Relaxed structures: ZrVSb

In ZrVSb, every Sb atom was replaced by P, As or Bi. Each began in the structure of ZrVSb, and the atoms and the lattice relaxed within its symmetry.

ZrVSb (I4/mmm), relaxed in HSE12s:
{"group": "I4/mmm", "cell": {"a": 3.956, "c": 14.621}, "sites": [["Sb", "4e", 0, 0, 0.3708], ["V", "4c", 0, 0.5, 0], ["Zr", "4e", 0, 0, 0.1699]]}

ZrVP (I4/mmm), relaxed in PBEsol:
{"group": "I4/mmm", "cell": {"a": 3.618, "c": 13.783}, "sites": [["P", "4e", 0, 0, 0.3759], ["V", "4c", 0, 0.5, 0], ["Zr", "4e", 0, 0, 0.1745]]}

ZrVP (I4/mmm), relaxed in r2SCAN+D3(BJ)-ATM:
{"group": "I4/mmm", "cell": {"a": 3.637, "c": 13.858}, "sites": [["P", "4e", 0, 0, 0.3756], ["V", "4c", 0, 0.5, 0], ["Zr", "4e", 0, 0, 0.1743]]}

ZrVP (I4/mmm), relaxed in HSE06:
{"group": "I4/mmm", "cell": {"a": 3.632, "c": 13.829}, "sites": [["P", "4e", 0, 0, 0.3758], ["V", "4c", 0, 0.5, 0], ["Zr", "4e", 0, 0, 0.174]]}

ZrVAs (I4/mmm), relaxed in PBEsol:
{"group": "I4/mmm", "cell": {"a": 3.722, "c": 14.037}, "sites": [["As", "4e", 0, 0, 0.3737], ["V", "4c", 0, 0.5, 0], ["Zr", "4e", 0, 0, 0.1731]]}

ZrVAs (I4/mmm), relaxed in r2SCAN+D3(BJ)-ATM:
{"group": "I4/mmm", "cell": {"a": 3.747, "c": 14.077}, "sites": [["As", "4e", 0, 0, 0.373], ["V", "4c", 0, 0.5, 0], ["Zr", "4e", 0, 0, 0.1725]]}

ZrVAs (I4/mmm), relaxed in HSE06:
{"group": "I4/mmm", "cell": {"a": 3.741, "c": 14.058}, "sites": [["As", "4e", 0, 0, 0.3732], ["V", "4c", 0, 0.5, 0], ["Zr", "4e", 0, 0, 0.1724]]}

ZrVBi (I4/mmm), spin-polarized, relaxed in PBEsol:
{"group": "I4/mmm", "cell": {"a": 4.288, "c": 13.665}, "sites": [["Bi", "4e", 0, 0, 0.361], ["V", "4c", 0, 0.5, 0], ["Zr", "4e", 0, 0, 0.1335]]}

ZrVBi (I4/mmm), spin-polarized, relaxed in r2SCAN+D3(BJ)-ATM:
{"group": "I4/mmm", "cell": {"a": 4.338, "c": 13.716}, "sites": [["Bi", "4e", 0, 0, 0.3599], ["V", "4c", 0, 0.5, 0], ["Zr", "4e", 0, 0, 0.1315]]}

ZrVBi (I4/mmm), spin-polarized, relaxed in HSE12s:
{"group": "I4/mmm", "cell": {"a": 4.356, "c": 13.841}, "sites": [["Bi", "4e", 0, 0, 0.358], ["V", "4c", 0, 0.5, 0], ["Zr", "4e", 0, 0, 0.1313]]}

ZrVBi (I4/mmm), spin-polarized, relaxed in HSE06:
{"group": "I4/mmm", "cell": {"a": 4.359, "c": 13.734}, "sites": [["Bi", "4e", 0, 0, 0.3587], ["V", "4c", 0, 0.5, 0], ["Zr", "4e", 0, 0, 0.1284]]}

ZrVBi (I4/mmm), held on the lattice of ZrVSb, relaxed in r2SCAN:
{"group": "I4/mmm", "cell": {"a": 4.027, "c": 14.433}, "sites": [["Bi", "4e", 0, 0, 0.3665], ["V", "4c", 0, 0.5, 0], ["Zr", "4e", 0, 0, 0.1607]]}

ZrVBi (I4/mmm), held on the lattice of ZrVSb, relaxed in PBEsol:
{"group": "I4/mmm", "cell": {"a": 3.984, "c": 14.338}, "sites": [["Bi", "4e", 0, 0, 0.3672], ["V", "4c", 0, 0.5, 0], ["Zr", "4e", 0, 0, 0.1622]]}

ZrVBi (I4/mmm), held on the lattice of ZrVSb, relaxed in r2SCAN+D3(BJ)-ATM:
{"group": "I4/mmm", "cell": {"a": 4.007, "c": 14.407}, "sites": [["Bi", "4e", 0, 0, 0.3667], ["V", "4c", 0, 0.5, 0], ["Zr", "4e", 0, 0, 0.1617]]}

ZrVBi (I4/mmm), held on the lattice of ZrVSb, relaxed in HSE06:
{"group": "I4/mmm", "cell": {"a": 3.987, "c": 14.455}, "sites": [["Bi", "4e", 0, 0, 0.3676], ["V", "4c", 0, 0.5, 0], ["Zr", "4e", 0, 0, 0.1637]]}
